Relaxed structures from a DFT study of SiH2I adsorbed on Ni/Si-terminated NiSi(111) precovered with 2.6 Si per nm²

They can include metastable forms and reference structures, such as a clean host or a free molecule. Learned potentials proposed many of the starting structures, and made any amorphous part.

A slab (H2INi42Si52), relaxed in rev-vdW-DF2 with the first 51 atoms held:
97
Lattice="12.2077 0 0 -3.6401 9.4845 0 0 0 25" pbc="T T F"
Si 10.925 0.632 6
Si 5.643 3.794 6
Si 0.36 6.955 6
Ni 10.224 2.833 6.214
Ni 4.942 5.995 6.214
Ni -0.341 9.156 6.214
Si 5.426 0.475 6.349
Si 0.144 3.637 6.349
Si 7.069 6.798 6.349
Si 1.746 1.488 6.425
Si 8.671 4.65 6.425
Si 3.389 7.811 6.425
Ni 3.874 2.291 6.56
Ni -1.409 5.453 6.56
Ni 5.516 8.614 6.56
Si 8.455 1.331 6.774
Si 3.172 4.492 6.774
Si -2.11 7.654 6.774
Ni 6.365 2.25 7.511
Ni 1.083 5.412 7.511
Ni 8.008 8.573 7.511
Ni -0.119 1.743 7.78
Ni 6.806 4.905 7.78
Ni 1.523 8.066 7.78
Si 9.998 2.662 8.517
Si 4.716 5.824 8.517
Si -0.567 8.985 8.517
Ni 2.372 1.702 8.731
Ni 9.297 4.863 8.731
Ni 4.015 8.025 8.731
Si 6.102 0.357 8.942
Si 4.499 2.505 8.866
Si 0.82 3.518 8.942
Si -0.783 5.667 8.866
Si 7.745 6.68 8.942
Si 6.142 8.828 8.866
Ni 8.229 1.16 9.077
Ni 2.947 4.321 9.077
Ni -2.336 7.483 9.077
Si 0.603 0.2 9.291
Si 7.528 3.361 9.291
Si 2.246 6.522 9.291
Ni 10.721 1.119 10.028
Ni 5.438 4.28 10.028
Ni 0.156 7.441 10.028
Ni 4.236 0.612 10.296
Ni -1.046 3.773 10.296
Ni 5.879 6.934 10.296
Si 2.147 1.531 11.033
Si 9.072 4.692 11.033
Si 3.789 7.854 11.033
Ni 6.737 0.57 11.235
Ni 1.464 3.721 11.199
Ni 8.371 6.893 11.229
Si 8.87 1.357 11.432
Si 3.589 4.515 11.44
Si -0.099 5.535 11.448
Si -1.712 7.651 11.403
Si 6.832 8.71 11.444
Si 5.165 2.374 11.475
Ni 0.389 0.039 11.633
Ni 7.302 3.182 11.606
Ni 2.028 6.34 11.6
Si -0.319 2.238 11.79
Si 6.611 5.392 11.798
Si 1.356 8.552 11.788
Ni -0.744 9.417 12.451
Ni 9.782 3.154 12.554
Ni 4.497 6.316 12.556
Ni -1.966 5.733 12.824
Ni 4.972 8.884 12.812
Ni 3.307 2.56 12.888
Si 1.23 3.553 13.477
Si 6.543 0.348 13.567
Si 8.188 6.661 13.556
Ni 5.71 2.466 13.746
Ni 0.42 5.658 13.734
Ni 7.377 8.8 13.727
Si 9.605 1.194 14.028
Ni -0.422 1.833 14
Si 7.875 2.925 13.991
Si 4.306 4.37 14.035
Ni 6.482 4.984 14
Si 2.589 6.107 14
Si -0.975 7.549 14.009
Ni 1.2 8.145 13.991
Si -2.66 9.276 14.013
Si 4.137 0.837 14.32
Si 5.836 7.199 14.336
Si -1.099 4.033 14.359
Si 1.965 1.774 14.883
Si 8.932 4.85 14.914
Si 3.666 8.025 14.913
Si 2.252 2.687 17.031
H 3.658 3.175 17.152
I 0.772 4.603 17.579
H 1.994 1.63 18.053

A slab (H2INi42Si52), relaxed in rev-vdW-DF2 with the first 51 atoms held:
97
Lattice="12.2077 0 0 -3.6401 9.4845 0 0 0 25" pbc="T T F"
Si 10.925 0.632 6
Si 5.643 3.794 6
Si 0.36 6.955 6
Ni 10.224 2.833 6.214
Ni 4.942 5.995 6.214
Ni -0.341 9.156 6.214
Si 5.426 0.475 6.349
Si 0.144 3.637 6.349
Si 7.069 6.798 6.349
Si 1.746 1.488 6.425
Si 8.671 4.65 6.425
Si 3.389 7.811 6.425
Ni 3.874 2.291 6.56
Ni -1.409 5.453 6.56
Ni 5.516 8.614 6.56
Si 8.455 1.331 6.774
Si 3.172 4.492 6.774
Si -2.11 7.654 6.774
Ni 6.365 2.25 7.511
Ni 1.083 5.412 7.511
Ni 8.008 8.573 7.511
Ni -0.119 1.743 7.78
Ni 6.806 4.905 7.78
Ni 1.523 8.066 7.78
Si 9.998 2.662 8.517
Si 4.716 5.824 8.517
Si -0.567 8.985 8.517
Ni 2.372 1.702 8.731
Ni 9.297 4.863 8.731
Ni 4.015 8.025 8.731
Si 6.102 0.357 8.942
Si 4.499 2.505 8.866
Si 0.82 3.518 8.942
Si -0.783 5.667 8.866
Si 7.745 6.68 8.942
Si 6.142 8.828 8.866
Ni 8.229 1.16 9.077
Ni 2.947 4.321 9.077
Ni -2.336 7.483 9.077
Si 0.603 0.2 9.291
Si 7.528 3.361 9.291
Si 2.246 6.522 9.291
Ni 10.721 1.119 10.028
Ni 5.438 4.28 10.028
Ni 0.156 7.441 10.028
Ni 4.236 0.612 10.296
Ni -1.046 3.773 10.296
Ni 5.879 6.934 10.296
Si 2.147 1.531 11.033
Si 9.072 4.692 11.033
Si 3.789 7.854 11.033
Ni 6.729 0.569 11.229
Ni 1.455 3.731 11.234
Ni 8.389 6.882 11.199
Si 8.853 1.328 11.403
Si 5.189 2.388 11.444
Si 3.587 4.518 11.432
Si -1.693 7.677 11.441
Si 6.826 8.697 11.447
Si -0.117 5.535 11.475
Ni 0.385 0.016 11.6
Ni 7.314 3.2 11.633
Ni 2.019 6.343 11.606
Si -0.287 2.229 11.789
Si 6.606 5.399 11.79
Si 1.328 8.553 11.799
Ni 9.821 3.095 12.451
Ni 4.499 6.316 12.554
Ni -0.786 9.478 12.557
Ni 3.329 2.562 12.812
Ni 4.959 8.895 12.824
Ni -1.975 5.721 12.889
Si 8.155 6.715 13.476
Si 6.546 0.338 13.556
Si 1.259 3.51 13.565
Ni 5.734 2.476 13.727
Ni 0.427 5.627 13.748
Ni 7.345 8.819 13.734
Si 9.591 1.226 14.009
Ni -0.442 1.822 13.992
Si 7.904 2.951 14.013
Si 4.323 4.355 14.028
Ni 6.502 4.994 13.998
Si 2.593 6.085 13.991
Si -0.975 7.531 14.033
Ni 1.202 8.146 14
Si -2.694 9.266 14.002
Si 4.194 0.875 14.336
Si -1.145 3.998 14.322
Si 5.826 7.194 14.358
Si 2.024 1.702 14.911
Si 8.888 4.934 14.881
Si 3.65 8.011 14.913
Si 9.171 5.844 17.031
H -1.632 6.339 17.149
I 7.683 7.751 17.59
H 8.918 4.781 18.048

A slab (H2INi42Si52), relaxed in rev-vdW-DF2 with the first 51 atoms held:
97
Lattice="12.2077 0 0 -3.6401 9.4845 0 0 0 25" pbc="T T F"
Si 10.925 0.632 6
Si 5.643 3.794 6
Si 0.36 6.955 6
Ni 10.224 2.833 6.214
Ni 4.942 5.995 6.214
Ni -0.341 9.156 6.214
Si 5.426 0.475 6.349
Si 0.144 3.637 6.349
Si 7.069 6.798 6.349
Si 1.746 1.488 6.425
Si 8.671 4.65 6.425
Si 3.389 7.811 6.425
Ni 3.874 2.291 6.56
Ni -1.409 5.453 6.56
Ni 5.516 8.614 6.56
Si 8.455 1.331 6.774
Si 3.172 4.492 6.774
Si -2.11 7.654 6.774
Ni 6.365 2.25 7.511
Ni 1.083 5.412 7.511
Ni 8.008 8.573 7.511
Ni -0.119 1.743 7.78
Ni 6.806 4.905 7.78
Ni 1.523 8.066 7.78
Si 9.998 2.662 8.517
Si 4.716 5.824 8.517
Si -0.567 8.985 8.517
Ni 2.372 1.702 8.731
Ni 9.297 4.863 8.731
Ni 4.015 8.025 8.731
Si 6.102 0.357 8.942
Si 4.499 2.505 8.866
Si 0.82 3.518 8.942
Si -0.783 5.667 8.866
Si 7.745 6.68 8.942
Si 6.142 8.828 8.866
Ni 8.229 1.16 9.077
Ni 2.947 4.321 9.077
Ni -2.336 7.483 9.077
Si 0.603 0.2 9.291
Si 7.528 3.361 9.291
Si 2.246 6.522 9.291
Ni 10.721 1.119 10.028
Ni 5.438 4.28 10.028
Ni 0.156 7.441 10.028
Ni 4.236 0.612 10.296
Ni -1.046 3.773 10.296
Ni 5.879 6.934 10.296
Si 2.147 1.531 11.033
Si 9.072 4.692 11.033
Si 3.789 7.854 11.033
Ni 1.457 3.724 11.215
Ni 8.373 6.895 11.227
Ni 6.715 0.557 11.264
Si 8.86 1.352 11.427
Si 5.178 2.382 11.439
Si 3.588 4.518 11.412
Si -1.704 7.683 11.373
Si 6.824 8.708 11.444
Si -0.095 5.542 11.465
Ni 0.381 0.03 11.605
Ni 7.308 3.181 11.607
Ni 2.021 6.335 11.609
Si -0.303 2.24 11.808
Si 6.627 5.392 11.792
Si 1.324 8.54 11.874
Ni 9.793 3.145 12.532
Ni 4.533 6.314 12.509
Ni -0.765 9.467 12.534
Ni 3.298 2.588 12.791
Ni -1.974 5.718 12.809
Ni 4.956 8.893 12.807
Si 6.539 0.367 13.611
Si 1.26 3.552 13.562
Si 8.194 6.697 13.569
Ni 5.715 2.505 13.722
Ni 7.361 8.836 13.718
Ni 0.436 5.706 13.845
Si 2.648 6.148 13.927
Si -1.128 7.571 13.856
Si 9.572 1.216 14.022
Ni -0.477 1.897 14.027
Si 7.883 2.972 13.985
Si 4.293 4.374 14.013
Ni 6.473 5.01 13.998
Si -2.708 9.414 13.997
Ni 1.059 8.256 14.192
Si 4.102 1.017 14.324
Si 5.842 7.221 14.317
Si -1.138 4.079 14.368
Si 3.694 8.043 14.945
Si 1.953 1.829 15.049
Si 8.892 4.899 14.965
Si 0.451 6.62 15.915
H 0.994 8.145 15.903
H -0.803 6.795 16.712
I 2.065 5.588 17.54

A slab (H2INi42Si52), relaxed in rev-vdW-DF2 with the first 51 atoms held:
97
Lattice="12.2077 0 0 -3.6401 9.4845 0 0 0 25" pbc="T T F"
Si 10.925 0.632 6
Si 5.643 3.794 6
Si 0.36 6.955 6
Ni 10.224 2.833 6.214
Ni 4.942 5.995 6.214
Ni -0.341 9.156 6.214
Si 5.426 0.475 6.349
Si 0.144 3.637 6.349
Si 7.069 6.798 6.349
Si 1.746 1.488 6.425
Si 8.671 4.65 6.425
Si 3.389 7.811 6.425
Ni 3.874 2.291 6.56
Ni -1.409 5.453 6.56
Ni 5.516 8.614 6.56
Si 8.455 1.331 6.774
Si 3.172 4.492 6.774
Si -2.11 7.654 6.774
Ni 6.365 2.25 7.511
Ni 1.083 5.412 7.511
Ni 8.008 8.573 7.511
Ni -0.119 1.743 7.78
Ni 6.806 4.905 7.78
Ni 1.523 8.066 7.78
Si 9.998 2.662 8.517
Si 4.716 5.824 8.517
Si -0.567 8.985 8.517
Ni 2.372 1.702 8.731
Ni 9.297 4.863 8.731
Ni 4.015 8.025 8.731
Si 6.102 0.357 8.942
Si 4.499 2.505 8.866
Si 0.82 3.518 8.942
Si -0.783 5.667 8.866
Si 7.745 6.68 8.942
Si 6.142 8.828 8.866
Ni 8.229 1.16 9.077
Ni 2.947 4.321 9.077
Ni -2.336 7.483 9.077
Si 0.603 0.2 9.291
Si 7.528 3.361 9.291
Si 2.246 6.522 9.291
Ni 10.721 1.119 10.028
Ni 5.438 4.28 10.028
Ni 0.156 7.441 10.028
Ni 4.236 0.612 10.296
Ni -1.046 3.773 10.296
Ni 5.879 6.934 10.296
Si 2.147 1.531 11.033
Si 9.072 4.692 11.033
Si 3.789 7.854 11.033
Ni 6.731 0.57 11.227
Ni 1.452 3.733 11.239
Ni 8.39 6.881 11.201
Si 8.854 1.329 11.402
Si 5.188 2.387 11.444
Si 3.586 4.52 11.433
Si -1.694 7.68 11.437
Si 6.825 8.697 11.448
Si -0.12 5.537 11.475
Ni 0.384 0.016 11.605
Ni 7.312 3.199 11.629
Ni 2.02 6.343 11.607
Si -0.287 2.229 11.791
Si 6.601 5.398 11.788
Si 1.329 8.555 11.794
Ni 9.822 3.095 12.449
Ni 4.496 6.317 12.562
Ni -0.785 9.481 12.558
Ni 3.327 2.561 12.813
Ni 4.957 8.896 12.822
Ni -1.979 5.725 12.898
Si 8.151 6.704 13.478
Si 6.543 0.341 13.551
Si 1.255 3.508 13.572
Ni 5.734 2.479 13.726
Ni 0.424 5.626 13.742
Ni 7.347 8.816 13.735
Si 9.588 1.225 14.006
Ni -0.447 1.824 13.996
Si 7.906 2.959 14.005
Si 4.318 4.354 14.027
Ni 6.495 4.995 13.996
Si 2.586 6.083 13.994
Si -0.975 7.533 14.033
Ni 1.2 8.148 13.992
Si -2.694 9.269 14.003
Si 4.196 0.878 14.34
Si -1.157 4.002 14.327
Si 5.825 7.199 14.361
Si 2.026 1.704 14.915
Si 8.892 4.925 14.905
Si 3.644 8.012 14.905
Si 8.743 5.975 17.006
H 7.861 7.179 16.995
I -1.199 6.736 17.67
H 8.27 5.004 18.037

A slab (H2INi42Si52), relaxed in rev-vdW-DF2 with the first 51 atoms held:
97
Lattice="12.2077 0 0 -3.6401 9.4845 0 0 0 25" pbc="T T F"
Si 10.925 0.632 6
Si 5.643 3.794 6
Si 0.36 6.955 6
Ni 10.224 2.833 6.214
Ni 4.942 5.995 6.214
Ni -0.341 9.156 6.214
Si 5.426 0.475 6.349
Si 0.144 3.637 6.349
Si 7.069 6.798 6.349
Si 1.746 1.488 6.425
Si 8.671 4.65 6.425
Si 3.389 7.811 6.425
Ni 3.874 2.291 6.56
Ni -1.409 5.453 6.56
Ni 5.516 8.614 6.56
Si 8.455 1.331 6.774
Si 3.172 4.492 6.774
Si -2.11 7.654 6.774
Ni 6.365 2.25 7.511
Ni 1.083 5.412 7.511
Ni 8.008 8.573 7.511
Ni -0.119 1.743 7.78
Ni 6.806 4.905 7.78
Ni 1.523 8.066 7.78
Si 9.998 2.662 8.517
Si 4.716 5.824 8.517
Si -0.567 8.985 8.517
Ni 2.372 1.702 8.731
Ni 9.297 4.863 8.731
Ni 4.015 8.025 8.731
Si 6.102 0.357 8.942
Si 4.499 2.505 8.866
Si 0.82 3.518 8.942
Si -0.783 5.667 8.866
Si 7.745 6.68 8.942
Si 6.142 8.828 8.866
Ni 8.229 1.16 9.077
Ni 2.947 4.321 9.077
Ni -2.336 7.483 9.077
Si 0.603 0.2 9.291
Si 7.528 3.361 9.291
Si 2.246 6.522 9.291
Ni 10.721 1.119 10.028
Ni 5.438 4.28 10.028
Ni 0.156 7.441 10.028
Ni 4.236 0.612 10.296
Ni -1.046 3.773 10.296
Ni 5.879 6.934 10.296
Si 2.147 1.531 11.033
Si 9.072 4.692 11.033
Si 3.789 7.854 11.033
Ni 6.735 0.567 11.231
Ni 1.456 3.72 11.229
Ni 8.382 6.893 11.233
Si 8.864 1.351 11.399
Si 5.191 2.383 11.446
Si 3.59 4.518 11.431
Si -0.093 5.543 11.43
Si -1.688 7.68 11.42
Si 6.83 8.708 11.418
Ni 0.392 0.017 11.595
Ni 7.319 3.182 11.615
Ni 2.03 6.341 11.61
Si -0.32 2.224 11.825
Si 6.615 5.394 11.797
Si 1.333 8.553 11.8
Ni -0.774 9.478 12.54
Ni 9.787 3.13 12.554
Ni 4.504 6.315 12.555
Ni 3.335 2.562 12.818
Ni -1.963 5.734 12.787
Ni 4.97 8.873 12.806
Si 1.256 3.522 13.531
Si 6.553 0.338 13.56
Si 8.203 6.65 13.567
Ni 5.729 2.47 13.731
Ni 0.44 5.647 13.722
Ni 7.377 8.783 13.684
Si 9.549 1.184 13.949
Si 7.885 2.977 14.015
Si 4.315 4.353 14.023
Ni 6.482 4.982 13.998
Si 2.604 6.086 14.003
Si -0.965 7.523 14.016
Ni 1.209 8.144 14.006
Si -2.673 9.241 13.976
Ni -0.522 1.887 14.125
Si 4.189 0.866 14.35
Si -1.122 4.106 14.305
Si 5.839 7.192 14.34
Si 2.02 1.689 14.85
Si 3.664 8.009 14.913
Si 8.937 4.9 14.998
Si 11.3 1.835 16.36
H 11.413 0.48 16.99
H 10.165 2.535 17.042
I 1.143 2.977 17.468
